Relaxed structures from a DFT study of SiH2I2 adsorbed on Ge(100)-(2×1), with one Cl on each dimer atom

They can include metastable forms and reference structures, such as a clean host or a free molecule. Learned potentials proposed many of the starting structures, and made any amorphous part.

A slab (Cl8Ge56H18I2Si), relaxed in r2SCAN+rVV10 with the first 32 atoms held:
85
Lattice="11.3135 0 0 0 11.3135 0 0 0 32" pbc="T T F"
H 3.676 0.848 5.005
H 9.331 0.846 5
H 4.809 1.98 5.005
H 10.467 1.982 5
H 0.846 3.675 5
H 6.505 3.676 5.005
H 1.982 4.811 5
H 7.637 4.809 5.005
H 3.675 6.503 5
H 9.333 6.505 5.005
H 4.811 7.639 5
H 10.465 7.637 5.005
H 0.848 9.333 5.005
H 6.503 9.331 5
H 1.98 10.465 5.005
H 7.639 10.467 5
Ge 2.828 0 5.937
Ge 8.485 0 5.937
Ge 0 2.828 5.937
Ge 5.657 2.828 5.937
Ge 2.828 5.657 5.937
Ge 8.485 5.657 5.937
Ge 0 8.485 5.937
Ge 5.657 8.485 5.937
Ge 1.414 1.414 7.351
Ge 7.071 1.414 7.351
Ge 4.243 4.243 7.351
Ge 9.899 4.243 7.351
Ge 1.414 7.071 7.351
Ge 7.071 7.071 7.351
Ge 4.243 9.899 7.351
Ge 9.899 9.899 7.351
Ge 11.294 0.019 8.759
Ge 2.809 2.848 8.758
Ge 8.505 2.809 8.757
Ge 0.019 5.638 8.756
Ge 5.637 5.676 8.758
Ge 2.847 8.467 8.757
Ge 8.466 8.505 8.758
Ge 5.676 11.294 8.756
Ge 4.242 1.411 10.091
Ge 7.072 4.241 10.092
Ge 9.902 7.072 10.092
Ge 1.415 9.9 10.097
Ge 9.9 1.415 10.244
Ge 1.411 4.243 10.242
Ge 4.241 7.073 10.242
Ge 7.071 9.903 10.242
Ge 2.829 0.002 11.472
Ge 5.658 2.823 11.462
Ge 8.488 5.657 11.462
Ge 0.001 8.485 11.471
Ge 8.485 0.003 11.698
Ge -0.001 2.829 11.7
Ge 2.824 5.658 11.693
Ge 5.654 8.49 11.693
Ge 1.479 1.354 13.015
Ge 7.008 1.481 13.014
Ge 4.302 4.176 12.993
Ge 9.834 4.308 13.012
Ge 7.135 7.012 12.993
Ge 1.353 7.135 13.016
Ge 9.963 9.84 13.009
Ge 4.181 9.965 13.014
Ge 6.167 5.144 14.237
Ge 5.136 0.525 14.27
Ge 3.355 2.311 14.266
Ge 7.953 3.363 14.265
Ge 10.785 6.185 14.263
Ge 9.002 7.967 14.256
Ge 2.309 9.009 14.27
Ge 0.523 10.792 14.265
Cl 5.584 5.707 16.229
Cl 5.661 0.005 16.29
Cl 11.307 0.002 16.283
Cl 2.848 2.845 16.286
Cl 8.455 2.863 16.296
Cl 11.29 5.671 16.292
Cl 2.836 8.495 16.291
Cl 8.455 8.477 16.273
H 8.27 5.773 18.048
Si 7.581 5.829 19.352
I 6.153 7.811 19.388
I 6.297 3.778 19.645
H 8.536 5.939 20.472

A slab (Cl8Ge56H18I2Si), relaxed in r2SCAN+rVV10 with the first 32 atoms held:
85
Lattice="11.3135 0 0 0 11.3135 0 0 0 32" pbc="T T F"
H 3.676 0.848 5.005
H 9.331 0.846 5
H 4.809 1.98 5.005
H 10.467 1.982 5
H 0.846 3.675 5
H 6.505 3.676 5.005
H 1.982 4.811 5
H 7.637 4.809 5.005
H 3.675 6.503 5
H 9.333 6.505 5.005
H 4.811 7.639 5
H 10.465 7.637 5.005
H 0.848 9.333 5.005
H 6.503 9.331 5
H 1.98 10.465 5.005
H 7.639 10.467 5
Ge 2.828 0 5.937
Ge 8.485 0 5.937
Ge 0 2.828 5.937
Ge 5.657 2.828 5.937
Ge 2.828 5.657 5.937
Ge 8.485 5.657 5.937
Ge 0 8.485 5.937
Ge 5.657 8.485 5.937
Ge 1.414 1.414 7.351
Ge 7.071 1.414 7.351
Ge 4.243 4.243 7.351
Ge 9.899 4.243 7.351
Ge 1.414 7.071 7.351
Ge 7.071 7.071 7.351
Ge 4.243 9.899 7.351
Ge 9.899 9.899 7.351
Ge 11.294 0.019 8.757
Ge 2.809 2.848 8.758
Ge 8.504 2.81 8.757
Ge 0.019 5.637 8.758
Ge 5.638 5.676 8.758
Ge 2.849 8.466 8.756
Ge 8.466 8.504 8.759
Ge 5.676 11.294 8.758
Ge 4.242 1.414 10.094
Ge 7.071 4.243 10.094
Ge 9.9 7.069 10.095
Ge 1.416 9.899 10.091
Ge 9.899 1.415 10.242
Ge 1.413 4.242 10.243
Ge 4.242 7.07 10.242
Ge 7.07 9.9 10.242
Ge 2.827 0 11.468
Ge 5.658 2.827 11.467
Ge 8.485 5.655 11.47
Ge 0.005 8.483 11.465
Ge 8.485 0.002 11.695
Ge 11.312 2.828 11.699
Ge 2.827 5.657 11.697
Ge 5.655 8.486 11.695
Ge 1.475 1.35 13.011
Ge 7.007 1.477 13.011
Ge 4.303 4.178 13.007
Ge 9.835 4.303 13.015
Ge 7.131 7.008 13.008
Ge 1.351 7.132 13.013
Ge 9.965 9.836 12.999
Ge 4.178 9.962 13.009
Ge 9.009 7.966 14.25
Ge 5.133 0.521 14.262
Ge 3.35 2.305 14.263
Ge 7.958 3.351 14.268
Ge 6.175 5.135 14.258
Ge 10.787 6.18 14.264
Ge 2.305 9.008 14.265
Ge 0.518 10.79 14.265
Cl 5.672 0.007 16.281
Cl 2.831 2.828 16.283
Cl 8.465 2.837 16.295
Cl 5.657 5.659 16.279
Cl 11.291 5.676 16.294
Cl 2.838 8.492 16.287
Cl 8.523 8.53 16.267
Cl 11.3 11.309 16.284
H 5.731 8.448 17.932
Si 6.313 8.494 19.288
I 7.685 10.506 19.462
I 7.625 6.471 19.64
H 5.271 8.559 20.331

A slab (Cl8Ge56H18I2Si), relaxed in r2SCAN+rVV10 with the first 32 atoms held:
85
Lattice="11.3135 0 0 0 11.3135 0 0 0 32" pbc="T T F"
H 3.676 0.848 5.005
H 9.331 0.846 5
H 4.809 1.98 5.005
H 10.467 1.982 5
H 0.846 3.675 5
H 6.505 3.676 5.005
H 1.982 4.811 5
H 7.637 4.809 5.005
H 3.675 6.503 5
H 9.333 6.505 5.005
H 4.811 7.639 5
H 10.465 7.637 5.005
H 0.848 9.333 5.005
H 6.503 9.331 5
H 1.98 10.465 5.005
H 7.639 10.467 5
Ge 2.828 0 5.937
Ge 8.485 0 5.937
Ge 0 2.828 5.937
Ge 5.657 2.828 5.937
Ge 2.828 5.657 5.937
Ge 8.485 5.657 5.937
Ge 0 8.485 5.937
Ge 5.657 8.485 5.937
Ge 1.414 1.414 7.351
Ge 7.071 1.414 7.351
Ge 4.243 4.243 7.351
Ge 9.899 4.243 7.351
Ge 1.414 7.071 7.351
Ge 7.071 7.071 7.351
Ge 4.243 9.899 7.351
Ge 9.899 9.899 7.351
Ge 11.294 0.02 8.758
Ge 2.808 2.848 8.756
Ge 8.504 2.809 8.757
Ge 0.018 5.639 8.758
Ge 5.638 5.677 8.759
Ge 2.849 8.466 8.756
Ge 8.466 8.503 8.758
Ge 5.678 11.292 8.757
Ge 4.242 1.412 10.087
Ge 7.072 4.242 10.093
Ge 9.898 7.071 10.097
Ge 1.417 9.9 10.091
Ge 9.896 1.413 10.243
Ge 1.413 4.244 10.241
Ge 4.245 7.075 10.244
Ge 7.071 9.896 10.245
Ge 5.654 2.825 11.459
Ge 8.483 5.656 11.472
Ge 0.003 8.489 11.466
Ge 2.832 11.312 11.464
Ge 11.31 2.83 11.692
Ge 2.828 5.66 11.692
Ge 5.66 8.485 11.706
Ge 8.483 11.31 11.699
Ge 1.473 1.351 12.995
Ge 6.999 1.473 13.004
Ge 4.308 4.183 12.996
Ge 9.835 4.304 13.013
Ge 7.141 7.007 13.021
Ge 1.351 7.137 13.007
Ge 9.963 9.831 13.011
Ge 4.181 9.965 13.016
Ge 3.336 2.321 14.246
Ge 5.115 0.541 14.265
Ge 7.961 3.336 14.257
Ge 6.176 5.126 14.266
Ge 10.789 6.184 14.261
Ge 9.004 7.974 14.286
Ge 2.305 9.009 14.263
Ge 0.525 10.797 14.26
Cl 0.058 0.045 16.283
Cl 5.565 0.088 16.318
Cl 8.495 2.732 16.252
Cl 2.813 2.849 16.263
Cl 0.048 5.644 16.27
Cl 5.609 5.614 16.285
Cl 2.829 8.486 16.283
I 8.379 8.645 16.623
H 8.411 5.409 17.522
Si 8.725 5.608 18.943
H 9.889 6.484 19.163
Cl 9.123 3.782 19.776
I 6.782 6.641 20.001

A slab (Cl8Ge56H18I2Si), relaxed in r2SCAN+rVV10 with the first 32 atoms held:
85
Lattice="11.3135 0 0 0 11.3135 0 0 0 32" pbc="T T F"
H 3.676 0.848 5.005
H 9.331 0.846 5
H 4.809 1.98 5.005
H 10.467 1.982 5
H 0.846 3.675 5
H 6.505 3.676 5.005
H 1.982 4.811 5
H 7.637 4.809 5.005
H 3.675 6.503 5
H 9.333 6.505 5.005
H 4.811 7.639 5
H 10.465 7.637 5.005
H 0.848 9.333 5.005
H 6.503 9.331 5
H 1.98 10.465 5.005
H 7.639 10.467 5
Ge 2.828 0 5.937
Ge 8.485 0 5.937
Ge 0 2.828 5.937
Ge 5.657 2.828 5.937
Ge 2.828 5.657 5.937
Ge 8.485 5.657 5.937
Ge 0 8.485 5.937
Ge 5.657 8.485 5.937
Ge 1.414 1.414 7.351
Ge 7.071 1.414 7.351
Ge 4.243 4.243 7.351
Ge 9.899 4.243 7.351
Ge 1.414 7.071 7.351
Ge 7.071 7.071 7.351
Ge 4.243 9.899 7.351
Ge 9.899 9.899 7.351
Ge 11.295 0.019 8.757
Ge 2.809 2.847 8.758
Ge 8.506 2.809 8.758
Ge 0.022 5.635 8.757
Ge 5.638 5.676 8.757
Ge 2.848 8.464 8.758
Ge 8.466 8.504 8.757
Ge 5.675 11.296 8.758
Ge 4.242 1.416 10.097
Ge 7.072 4.243 10.092
Ge 9.901 7.069 10.09
Ge 1.414 9.899 10.093
Ge 9.905 1.417 10.243
Ge 1.415 4.239 10.245
Ge 4.24 7.066 10.242
Ge 7.072 9.9 10.24
Ge 2.825 0.001 11.469
Ge 5.657 2.834 11.468
Ge 8.49 5.654 11.465
Ge 0 8.483 11.464
Ge 8.489 0.002 11.69
Ge 0.006 2.826 11.707
Ge 2.83 5.649 11.703
Ge 5.657 8.482 11.688
Ge 1.488 1.353 13.026
Ge 7.013 1.481 12.998
Ge 4.303 4.17 13.024
Ge 9.838 4.306 13.015
Ge 7.134 7.006 12.997
Ge 1.348 7.129 13.006
Ge 9.964 9.838 13.003
Ge 4.181 9.957 12.997
Ge 5.145 0.515 14.24
Ge 3.361 2.298 14.297
Ge 7.961 3.351 14.264
Ge 6.182 5.14 14.262
Ge 10.779 6.191 14.262
Ge 8.997 7.972 14.254
Ge 2.309 9 14.25
Ge 0.525 10.782 14.262
Cl 5.722 11.273 16.238
Cl 8.477 2.822 16.284
Cl 5.707 5.716 16.281
Cl 11.266 5.709 16.302
Cl 2.853 8.457 16.261
Cl 8.467 8.493 16.272
Cl 11.298 11.247 16.295
I 2.829 2.851 16.685
H 3.239 10.764 18.404
I 5.546 8.623 19.121
Si 4.139 10.566 19.555
Cl 5.279 0.933 19.797
H 3.401 10.328 20.809

A slab (Cl8Ge56H18I2Si), relaxed in r2SCAN+rVV10 with the first 32 atoms held:
85
Lattice="11.3135 0 0 0 11.3135 0 0 0 32" pbc="T T F"
H 3.676 0.848 5.005
H 9.331 0.846 5
H 4.809 1.98 5.005
H 10.467 1.982 5
H 0.846 3.675 5
H 6.505 3.676 5.005
H 1.982 4.811 5
H 7.637 4.809 5.005
H 3.675 6.503 5
H 9.333 6.505 5.005
H 4.811 7.639 5
H 10.465 7.637 5.005
H 0.848 9.333 5.005
H 6.503 9.331 5
H 1.98 10.465 5.005
H 7.639 10.467 5
Ge 2.828 0 5.937
Ge 8.485 0 5.937
Ge 0 2.828 5.937
Ge 5.657 2.828 5.937
Ge 2.828 5.657 5.937
Ge 8.485 5.657 5.937
Ge 0 8.485 5.937
Ge 5.657 8.485 5.937
Ge 1.414 1.414 7.351
Ge 7.071 1.414 7.351
Ge 4.243 4.243 7.351
Ge 9.899 4.243 7.351
Ge 1.414 7.071 7.351
Ge 7.071 7.071 7.351
Ge 4.243 9.899 7.351
Ge 9.899 9.899 7.351
Ge 11.292 0.021 8.755
Ge 2.808 2.848 8.756
Ge 8.505 2.809 8.759
Ge 0.019 5.637 8.759
Ge 5.639 5.674 8.757
Ge 2.848 8.465 8.758
Ge 8.466 8.505 8.757
Ge 5.676 11.294 8.758
Ge 4.24 1.415 10.092
Ge 7.072 4.243 10.097
Ge 9.899 7.072 10.093
Ge 1.411 9.9 10.088
Ge 9.901 1.414 10.244
Ge 1.413 4.239 10.243
Ge 4.245 7.068 10.24
Ge 7.075 9.901 10.243
Ge 2.821 0.002 11.461
Ge 5.655 2.827 11.467
Ge 8.486 5.66 11.47
Ge -0.001 8.489 11.465
Ge 8.489 0.002 11.701
Ge -0.001 2.827 11.703
Ge 2.83 5.652 11.693
Ge 5.662 8.481 11.69
Ge 1.477 1.348 13.018
Ge 7.016 1.488 13.008
Ge 4.306 4.177 13.011
Ge 9.832 4.304 13.013
Ge 7.135 7.009 13.014
Ge 1.353 7.131 12.997
Ge 9.965 9.836 13.016
Ge 4.182 9.961 12.986
Ge 5.139 0.513 14.241
Ge 2.322 8.997 14.247
Ge 3.357 2.299 14.264
Ge 7.972 3.348 14.284
Ge 6.184 5.128 14.26
Ge 10.798 6.181 14.259
Ge 9.01 7.962 14.267
Ge 0.537 10.774 14.268
Cl 5.638 11.224 16.248
Cl 2.847 2.801 16.294
Cl 0.048 5.693 16.278
Cl 5.647 5.652 16.28
Cl 2.853 8.472 16.265
Cl 8.494 8.492 16.288
Cl 0.067 11.234 16.317
I 8.546 2.729 16.639
Cl 7.999 11.065 19.1
H 5.188 10.498 19.289
I 5.434 2.388 19.548
Si 6.156 0.096 19.927
H 6.26 11.186 21.38
